Relaxed structures: amorphous Al47Zr26Hf22Y5 oxynitride with 46% N

A learned potential made each cell by melting and quenching, and DFT then relaxed it at 0 K.

A cell of the glass, with its volume free (Al19Hf9N27O31Y2Zr11), relaxed in r2SCAN+rVV10:
99
Lattice="10.6625 0 0 0 10.6625 0 0 0 10.6625" pbc="T T T"
N 1.525 5.268 0.466
Hf 10.097 9.73 0.538
Al 7.184 10.262 0.465
Al 2.123 10.412 0.667
O 7.874 3.487 0.807
Al 5.567 6.141 0.845
Al 1.175 7.083 0.766
N 10.098 7.687 0.757
O 2.006 1.56 1.033
N 4.621 4.545 1.065
N 7.433 6.098 1.12
O 10.632 3.099 1.21
Zr 5.771 2.832 1.324
O 3.795 10.152 1.273
O 9.467 0.839 1.547
O 5.104 7.647 1.634
N 6.548 0.73 1.752
O 8.043 9.22 1.758
Al 0.473 4.64 1.895
N 0.936 10.002 2.073
Al 8.035 4.657 2.191
Hf 8.905 7.334 2.32
Al 4.871 0.215 2.421
O 1.633 7.111 2.535
O 4.386 1.932 2.582
Zr 0.48 1.336 2.663
N 9.67 5.318 2.848
O 1.976 4.193 2.949
O 6.651 4.089 3.128
Al 7.298 10.252 3.051
Al 5.384 7.809 3.335
Al 1.04 8.634 3.341
Al 3.163 2.875 3.437
Al 2.506 5.878 3.44
N 5.593 9.623 3.642
O 2.131 1.566 3.946
O 10.024 2.792 3.939
O 6.988 7.087 3.92
N 9.954 8.314 3.933
N 4.142 6.53 4.01
Zr 5.428 5.005 4.539
O 8.065 10.511 4.62
O 10.617 0.361 4.671
O 2.152 8.825 4.765
N 4.143 3.464 4.859
Zr 10.434 4.769 4.995
O 1.646 5.795 4.994
Zr 8.969 1.683 5.218
O 6.885 2.221 5.408
Al 7.762 6.879 5.538
Zr 2.192 0.34 5.642
Zr 9.779 9.323 5.624
Al 5.098 2.085 5.701
Zr 5.895 9.655 5.792
N 9.434 6.259 5.897
Hf 3.106 7.287 5.896
N 4.371 0.401 6.011
O 6.627 5.618 6.13
O 9.223 3.416 6.338
O 7.787 8.495 6.321
N 4.884 8.093 6.61
O 3.971 5.61 6.782
O 0.867 9.907 6.943
Y 2.743 3.744 6.961
O 0.63 4.538 7.029
O 9.441 0.73 7.12
N 1.878 1.645 7.079
Y 7.088 3.661 7.162
N 4.979 2.656 7.453
O 1.748 7.273 7.499
Hf 10.478 6.471 7.648
N 6.711 10.586 7.649
Al 9.949 3.632 8.042
Al 0.508 0.859 8.078
Hf 5.323 6.433 8.061
O 9.716 8.329 8.092
Zr 4.845 0.658 8.241
Al 8.092 0.966 8.296
Hf 7.785 8.886 8.489
Zr 1.808 9.012 8.738
N 8.219 2.696 8.817
O 7.227 7.017 8.755
N 6.141 4.696 8.928
N 9.58 5.219 8.939
N 3.628 9.849 8.942
Al 4.866 3.41 9.124
N 0.142 2.433 9.162
N 3.114 3.92 9.258
N 0.759 10.503 9.775
Hf 7.831 5.287 9.884
N 4.469 6.656 9.928
N 8.513 10.654 9.869
O 5.247 1.985 10.131
O 6.267 9.207 10.075
Zr 1.607 3.079 10.382
Al 3.323 5.275 10.517
Hf 9.2 2.129 10.594
N 2.216 8.328 10.637
Hf 4.289 8.637 10.578

A cell of the glass, with its volume free (Al20Hf9N26O32Y2Zr10), relaxed in r2SCAN+rVV10:
99
Lattice="10.6329 0 0 0 10.6329 0 0 0 10.6329" pbc="T T T"
O 8.143 0.972 0.065
N 1.346 7.571 0.215
O 0.666 10.584 0.355
O 5.381 10.221 0.583
N 5.459 5.083 0.762
Al 7.099 10.38 0.883
N 8.014 8.782 0.97
N 2.845 4.788 1.091
Hf 6.515 7.13 1.132
O 3.591 1.76 1.186
Al 1.965 0.873 1.3
Hf 7.055 3.951 1.377
N 0.154 5.471 1.709
N 0.957 2.329 1.817
N 4.674 7.395 1.955
Al 1.497 4.04 2.074
O 6.163 2.3 2.16
N 7.677 5.805 2.311
Zr 0.921 7.333 2.296
Hf 4.775 0.691 2.437
O 8.668 3.125 2.484
N 2.664 10.082 2.464
Hf 4.051 5.427 2.686
Al 8.836 9.612 2.707
O 10.549 8.986 2.8
N 6.954 10.6 2.765
Al 3.665 8.573 2.944
O 9.331 0.725 3.226
Al 7.675 1.691 3.173
Al 10.43 2.145 3.192
Hf 9.465 5.008 3.224
O 2.602 7.158 3.487
N 2.461 4.345 3.799
N 5.507 4.675 3.927
Al 6.785 5.957 3.938
O 4.859 9.531 3.855
O 0.047 6.48 4.149
O 8.289 8.691 4.124
Al 6.621 9.27 4.115
Zr 1.207 10.077 4.144
N 4.214 1.551 4.348
O 10.408 3.595 4.271
O 1.031 1.358 4.422
O 6.165 7.465 4.713
Al 5.365 3.041 4.774
N 7.236 2.478 4.89
O 8.257 5.639 4.936
Zr 2.412 2.74 5.146
Hf 1.745 5.766 5.23
N 2.693 9.446 5.47
O 6.449 10.409 5.622
Y 9.423 7.608 5.714
O 0.002 9.472 5.726
Hf 4.316 10.55 5.659
Al 7.472 1.202 6.099
Zr 7.817 4.157 6.304
N 3.512 6.407 6.281
N 4.41 3.197 6.431
N 1.818 4.192 6.578
Zr 5.455 6.977 6.567
O 0.761 6.992 6.651
O 8.489 0.001 6.789
O 1.445 1.474 7.065
Zr 2.234 8.251 7.103
O 5.218 8.948 7.103
Al 3.548 4.691 7.195
Al 7.04 9.557 7.18
N 6.447 5.313 7.267
O 7.83 7.998 7.275
Zr 10.459 0.091 7.394
N 9.387 4.134 7.458
O 6.99 2.069 7.631
O 4.219 0.661 7.751
Al 5.151 2.251 7.822
Zr 0.612 3.248 8.091
N 1.421 9.77 8.277
Al 2.501 0.729 8.502
N 9.843 1.692 8.788
O 3.404 8.076 8.823
O 6.785 9.997 8.871
N 3.892 4.949 8.974
O 9.591 9.63 9.133
Al 8.049 2.158 9.236
Al 9.13 4.822 9.158
O 2.287 2.346 9.3
Zr 5.988 5.076 9.295
Zr 4.87 9.456 9.353
O 5.301 2.757 9.48
Hf 8.193 8.21 9.467
O 0.332 4.613 9.596
N 6.023 7.352 9.734
N 9.157 6.52 9.782
N 7.767 3.848 9.998
O 3.06 10.391 10.031
Al 1.566 9.276 10.074
Al 9.812 0.448 10.178
Y 3.522 6.602 10.443
Hf 3.598 3.334 10.457
Al 0.162 6.117 10.55

A cell of the glass, with its volume free (Al19Hf9N27O31Y2Zr11), relaxed in r2SCAN+rVV10:
99
Lattice="10.7544 0 0 0 10.7544 0 0 0 10.7544" pbc="T T T"
N 6.328 8.499 0.015
Al 2.379 8.306 0.221
O 5.408 5.71 0.543
N 2.382 6.447 0.457
Al 10.212 8.751 0.553
O 3.914 8.988 0.888
N 1.088 9.39 0.883
Al 9.812 2.656 0.968
O 8.053 2.208 1.157
N 10.506 4.451 1.217
Al 9.259 5.811 1.297
O 8.998 9.886 1.335
O 10.192 7.323 1.59
N 5.458 0.934 1.736
N 2.747 3.817 1.683
Zr 5.536 7.57 1.718
O 0.085 1.6 2.014
Zr 1.622 5.403 2.141
Al 4.296 10.281 2.068
Zr 3.744 2.264 2.512
O 5.494 3.465 2.543
Zr 1.003 10.466 2.559
N 7.035 8.518 2.699
N 2.85 0.321 2.887
Hf 6.977 2.081 2.902
O 8.541 5.649 2.877
Al 8.41 9.676 3.016
Al 10.671 7.751 3.322
O 4.642 9.038 3.296
O 5.861 6.232 3.372
Al 10.561 2.055 3.687
O 8.949 2.77 3.674
O 3.053 5.702 3.811
N 0.419 6.081 3.766
N 7.439 0.23 3.921
N 1.305 8.812 4.04
Zr 4.796 4.679 4.125
Hf 7.642 7.128 4.101
N 9.32 8.554 4.215
Al 6.112 9.613 4.254
Hf 9.757 4.763 4.363
O 10.421 0.462 4.452
N 3.699 2.689 4.52
N 0.581 3.205 4.815
N 6.684 2.784 4.894
Hf 3.123 9.477 4.875
O 4.897 10.632 5.205
O 8.097 5.538 5.374
Zr 1.764 6.426 5.352
O 6.515 8.263 5.372
Zr 8.389 1.351 5.496
Hf 5.129 1.794 5.787
O 3.555 7.765 5.771
Hf 2.046 1.963 5.964
Zr 10.733 9.419 5.966
Al 7.217 4.166 6.064
N 5.443 4.842 6.155
O 10.648 5.342 6.232
N 2.117 10.605 6.33
Al 10.599 3.625 6.583
N 8.749 3.212 6.74
O 0.995 7.754 6.719
O 2.652 5.283 6.798
Y 5.454 7.155 6.835
O 6.772 1.032 6.875
O 9.222 0.293 7
O 9.151 8.466 7.192
N 3.832 2.499 7.318
Al 4.076 4.359 7.323
N 0.735 2.349 7.4
O 5.883 9.015 7.964
O 7.212 6.228 8.133
Al 6.541 10.648 8.142
O 0.308 9.949 8.22
Al 2.002 10.151 8.244
Al 9.345 9.839 8.422
Y 1.961 6.486 8.546
Zr 9.072 6.935 8.523
Hf 8.765 2.136 8.566
O 4.524 5.362 8.768
Al 3.912 1.748 8.997
Al 1.204 2.347 9.106
N 2.83 8.646 9.132
O 10.674 5.864 9.165
N 5.179 0.451 9.295
O 2.338 0.943 9.255
N 7.935 0.194 9.397
N 7.2 3.167 9.399
N 1.97 4.016 9.523
Zr 6.61 5.138 9.749
Hf 4.79 9.232 9.669
N 9.224 8.541 9.811
N 10.269 2.64 9.914
Al 0.282 4.426 10.174
O 4.58 2.783 10.326
Hf 6.331 1.679 10.608
O 8.31 5.873 10.565
Zr 3.561 4.622 10.715
Al 7.853 9.465 10.673

A cell of the glass, with its volume free (Al19Hf9N27O31Y2Zr11), relaxed in r2SCAN+rVV10:
99
Lattice="10.8033 0 0 0 10.8033 0 0 0 10.8033" pbc="T T T"
Zr 6.757 7.05 0.246
O 9.967 1.882 0.401
O 7.516 4.956 0.356
Al 9.716 7.808 0.374
N 2.885 9.601 0.507
Al 2.814 2.381 0.694
Y 8.763 10.736 0.695
N 0.03 6.465 0.846
O 6.575 0.909 0.976
O 3.829 3.803 1.026
Al 1.093 9.785 1.12
Hf 4.881 10.19 1.053
O 3.236 6.362 1.214
O 3.946 1.231 1.428
Al 3.002 8.069 1.631
O 8.572 8.549 1.658
O 1.633 2.98 1.876
O 6.646 6.55 2.189
O 0.495 0.17 2.342
Hf 10.583 2.189 2.303
O 1.434 8.531 2.376
Zr 2.72 4.795 2.495
Al 10.676 5.914 2.499
Al 6.841 1.688 2.553
O 10.065 4.19 2.611
Y 7.852 4.67 2.582
N 4.549 8.682 2.617
O 6.087 3.27 2.76
N 8.609 1.648 2.922
Al 4.092 1.456 3.115
O 9.246 6.446 3.419
Al 8.621 8.091 3.377
O 5.66 0.77 3.523
N 1.258 5.646 3.747
Hf 5.48 6.936 3.697
O 2.942 0.265 3.76
O 3.554 2.903 3.91
N 4.016 5.47 3.929
Al 3.902 9.573 4.124
Zr 0.98 9.67 4.085
Al 5.161 3.946 4.173
O 9.811 9.122 4.301
O 6.552 5.253 4.437
O 7.169 8.312 4.434
N 0.173 2.365 4.532
Al 9.047 1.919 4.742
N 2.565 8.43 4.816
Zr 10.527 4.405 4.898
Zr 2.04 1.759 5.185
N 8.685 3.675 5.266
Zr 2.567 6.274 5.336
N 4.832 10.075 5.639
N 5.764 3.054 5.699
O 5.101 7.292 5.713
N 8.26 0.599 5.833
Zr 6.187 0.973 5.774
Al 6.068 8.755 5.815
Al 7.174 4.403 5.913
N 1.392 10.745 5.883
Hf 9.06 9.094 6.286
N 0.917 5.069 6.511
O 9.94 7.37 6.467
Zr 2.99 9.193 6.864
N 2.657 2.475 6.986
O 4 5.153 7.014
O 2.118 7.38 7.095
O 7.184 8.924 7.16
Al 0.471 6.687 7.339
Hf 4.524 3.193 7.384
N 7.052 5.377 7.457
Al 0.701 0.38 7.576
Hf 5.356 6.47 7.68
N 6.02 1.125 7.8
N 10.017 10.014 7.765
Zr 8.627 1.032 7.921
O 4.675 8.556 7.977
Zr 1.235 3.669 8.072
N 10.646 1.929 8.185
N 1.866 10.025 8.493
Hf 6.106 9.882 8.794
O 0.327 7.285 8.996
Al 0.279 9.101 9.05
N 8.052 2.804 9.163
Hf 8.12 4.916 9.223
N 10.179 4.545 9.27
N 4.938 3.415 9.357
N 7.783 0.016 9.488
N 2.079 4.895 9.517
Al 9.865 2.761 9.689
N 5.382 6.401 9.722
O 4.663 0.166 9.846
Zr 6.274 1.944 9.816
Al 2.851 10.768 9.833
O 8.455 7.168 10.009
O 2.195 1.559 10.141
Al 0.526 5.78 10.07
Hf 3.94 5.027 10.264
O 6.09 9.016 10.74
N 10.542 9.427 10.759

A cell of the glass, with its volume free (Al20Hf10N28O33Y2Zr11), relaxed in r2SCAN+rVV10:
104
Lattice="10.7974 0 0 0 10.7974 0 0 0 10.7974" pbc="T T T"
Hf 3.162 1.938 0.021
O 0.267 7.11 0.012
Zr 4.372 6.841 0.337
Al 6.745 9.331 0.332
Al 2.123 10.225 0.388
Al 7.674 1.259 0.457
N 10.385 3.049 0.525
N 1.372 1.158 0.709
Zr 5.657 3.522 0.715
O 7.888 7.997 0.655
O 3.763 0.053 1.029
O 5.966 1.449 0.969
N 3.728 3.426 1.355
Zr 8.748 4.076 1.554
O 1.142 5.115 1.706
N 8.854 1.223 1.818
N 1.622 9.194 1.796
Zr 1.067 7.331 2
Al 5.133 0.329 2.113
Hf 10.773 1.832 2.086
N 3.31 6.525 2.122
N 6.683 9.945 2.093
N 6.815 3.864 2.33
Al 2.796 4.714 2.275
O 9.816 8.026 2.576
Hf 7.735 8.121 2.795
O 8.397 5.958 2.894
Al 7.915 0.277 3.048
O 5.951 7.009 2.95
N 9.957 3.57 3.279
Al 2.179 9.951 3.322
O 1.561 0.977 3.471
Al 4.222 7.326 3.534
N 4.601 1.11 3.724
Zr 6.616 5.162 3.845
Al 3.005 2.03 3.871
O 2.753 3.843 3.862
N 3.616 9.006 4.037
O 9.077 9.988 3.976
O 0.784 7.033 4.075
Al 10.316 8.548 4.241
Zr 9.922 5.449 4.346
N 7.437 1.392 4.494
Al 8.735 2.807 4.519
O 6.811 8.946 4.626
O 0.927 9.61 4.626
Al 5.747 2.111 4.8
O 5.288 3.837 4.88
N 3.919 6.307 5.111
N 8.123 4.478 5.174
Al 3.631 4.492 5.326
N 9.331 7.461 5.461
Y 4.898 10.113 5.465
O 2.552 1.852 5.568
Hf 0.815 0.745 5.683
N 9.832 1.88 5.707
Y 2.308 8.024 5.748
Hf 8.574 0.002 5.845
O 6.676 6.557 5.914
Al 7.63 8.016 5.872
O 0.079 5.175 6.179
O 5.247 1.617 6.479
Al 5.015 6.672 6.533
N 2.773 10.279 6.796
Al 7.214 4.992 6.854
N 10.303 10.23 6.85
N 3.005 4.023 7.03
O 7.665 9.329 7.029
O 4.502 8.247 7.096
Al 9.017 2.466 7.309
Hf 10.101 6.812 7.351
Zr 3.301 1.566 7.536
O 1.113 1.721 7.577
Hf 0.981 3.923 7.559
O 5.424 5.363 7.628
N 7.432 3.38 7.692
N 1.085 7.924 7.685
O 8.183 0.926 7.755
O 8.471 5.689 7.94
Hf 1.167 9.954 8.197
O 5.372 10.777 8.264
Zr 6.33 1.844 8.418
N 10.014 3.245 8.608
O 0.56 5.65 8.683
Hf 8.934 9.961 8.68
Zr 4.089 9.476 8.77
Zr 3.907 4.572 8.854
O 9.225 7.961 8.981
Al 8.506 4.241 9.169
N 2.749 0.42 9.279
N 4.674 2.665 9.343
Al 1.517 7.238 9.365
N 1.93 3.394 9.588
N 10.555 10.627 9.594
Hf 0.382 1.789 9.725
N 3.009 6.255 9.818
O 2.256 8.868 9.892
O 7.53 10.624 10.156
O 7.599 2.851 10.376
O 5.264 8.638 10.406
O 5.47 5.315 10.528
Zr 0.505 4.742 10.599
Al 9.204 7.127 10.557
N 9.064 5.307 10.662

A cell of the glass, with its volume free (Al20Hf9N27O32Y3Zr10), relaxed in r2SCAN+rVV10:
101
Lattice="10.7834 0 0 0 10.7834 0 0 0 10.7834" pbc="T T T"
Hf 0.455 6.769 0.146
N 10.24 4.83 0.254
O 7.391 7.919 0.284
O 0.621 9.864 0.26
Hf 3.123 3.65 0.635
Y 5.658 6.404 0.617
O 5.013 8.942 0.699
O 6.033 0.509 0.851
Al 8.515 4.927 0.889
N 2.316 7.842 0.996
O 10.127 1.499 1.205
N 5.07 3.485 1.437
O 8.951 9.97 1.385
O 1.98 5.038 1.553
Al 1.65 9.509 1.669
Zr 6.555 2.249 1.885
O 2.126 2.338 1.938
O 8.302 3.471 1.893
O 10.3 7.367 1.909
Y 0.216 3.479 2.014
O 3.215 10.459 1.966
Al 5.055 10.204 2.069
O 7.781 6.021 2.196
Al 2.868 6.484 2.208
Zr 8.26 8.215 2.241
Al 9.819 0.317 2.5
N 4.663 6.241 2.72
Al 2.282 0.867 2.933
Al 5.062 4.46 3.038
N 6.47 9.137 3.002
N 0.719 10.467 3.059
O 5.481 0.851 3.221
O 10.062 5.013 3.443
N 6.42 3.243 3.775
Hf 7.965 4.495 3.815
O 2.06 6.539 3.784
Zr 0.087 7.026 3.819
N 8.806 0.631 4.013
N 9.166 8.318 4.153
Zr 5.278 7.79 4.305
Al 4.831 2.165 4.409
O 4.177 3.844 4.436
N 3.02 1.281 4.563
N 3.87 9.157 4.579
Zr 6.937 10.582 4.663
N 1.212 3.605 4.866
O 7.034 5.906 4.949
Al 10.485 4.447 5.126
O 1.069 8.491 5.129
Zr 10.452 9.913 5.063
Y 2.75 5.074 5.384
Al 3.959 10.776 5.438
Al 9.13 1.688 5.535
Al 1.612 1.981 5.519
N 8.978 3.552 5.562
O 10.336 6.164 5.678
N 5.479 1.069 5.786
N 6.704 8.82 5.774
Hf 8.263 7.494 5.883
N 0.026 1.013 6.046
N 4.508 7.016 6.215
Hf 2.77 8.326 6.246
Zr 5.86 5.075 6.711
N 8.053 0.71 6.768
N 9.646 8.706 6.813
O 2.019 6.508 6.873
O 3.601 10.082 7.054
O 2.033 2.027 7.274
Al 8.788 3.966 7.436
Hf 6.333 1.603 7.545
N 3.944 4.422 7.453
N 6.979 3.528 7.557
N 6.891 6.603 7.595
Hf 5.673 8.238 7.598
Zr 0.185 7.068 7.71
Al 0.357 1.666 7.824
O 9.305 5.622 7.939
O 1.498 8.72 7.983
Hf 8.96 10.183 8.038
Al 3.155 2.953 8.279
O 10.272 3.207 8.267
Al 3.993 0.047 8.614
O 4.419 1.746 8.579
Hf 3.244 5.96 8.69
O 7.52 8.807 8.689
O 5.686 10.352 8.709
N 10.696 0.305 8.933
N 4.314 7.696 9.131
N 1.246 5.88 9.217
Zr 8.212 6.866 9.272
Al 1.175 9.823 9.327
Al 0.458 4.202 9.526
N 10.062 7.751 9.583
N 2.055 3.23 9.737
O 2.911 10.123 9.783
O 8.31 0.255 9.901
O 7.38 5.347 10.408
O 3.982 5.316 10.485
Zr 6.789 9.808 10.451
Al 3.566 8.602 10.55
Al 9.955 0.223 10.73
